Relaxed structures: Sr2Mn2OSe2F2

In Sr2Mn2OSe2F2, the spins of the Mn atoms were started parallel, alternating in sign from one plane of Mn to the next, or absent. The atoms, the lattice and the sizes of the moments relaxed in each state.

Sr2Mn2OSe2F2 (I4/mmm), spins ferromagnetic, relaxed in r2SCAN (VASP):
{"group": "I4/mmm", "cell": {"a": 4.186, "c": 18.705}, "sites": [["F", "4d", 0, 0.5, 0.25], ["Mn", "4c", 0, 0.5, 0], ["O", "2a", 0, 0, 0], ["Se", "4e", 0, 0, 0.3998], ["Sr", "4e", 0, 0, 0.1768]]}

Sr2Mn2OSe2F2 (I4/mmm), spins alternating (101) planes, relaxed in PBEsol (GPAW):
{"group": "I4/mmm", "cell": {"a": 4.064, "c": 18.789}, "sites": [["F", "4d", 0, 0.5, 0.25], ["Mn", "4c", 0, 0.5, 0], ["O", "2a", 0, 0, 0], ["Se", "4e", 0, 0, 0.4009], ["Sr", "4e", 0, 0, 0.1756]]}

Sr2Mn2OSe2F2 (I4/mmm), spins alternating (101) planes, relaxed in r2SCAN (VASP):
{"group": "I4/mmm", "cell": {"a": 4.135, "c": 18.957}, "sites": [["F", "4d", 0, 0.5, 0.25], ["Mn", "4c", 0, 0.5, 0], ["O", "2a", 0, 0, 0], ["Se", "4e", 0, 0, 0.4004], ["Sr", "4e", 0, 0, 0.1765]]}

Sr2Mn2OSe2F2 (I4/mmm), no spin, relaxed in PBEsol (GPAW):
{"group": "I4/mmm", "cell": {"a": 3.921, "c": 17.812}, "sites": [["F", "4d", 0, 0.5, 0.25], ["Mn", "4c", 0, 0.5, 0], ["O", "2a", 0, 0, 0], ["Se", "4e", 0, 0, 0.4125], ["Sr", "4e", 0, 0, 0.168]]}

Sr2Mn2OSe2F2 (I4/mmm), no spin, relaxed in r2SCAN (VASP):
{"group": "I4/mmm", "cell": {"a": 3.968, "c": 18.074}, "sites": [["F", "4d", 0, 0.5, 0.25], ["Mn", "4c", 0, 0.5, 0], ["O", "2a", 0, 0, 0], ["Se", "4e", 0, 0, 0.4109], ["Sr", "4e", 0, 0, 0.1689]]}
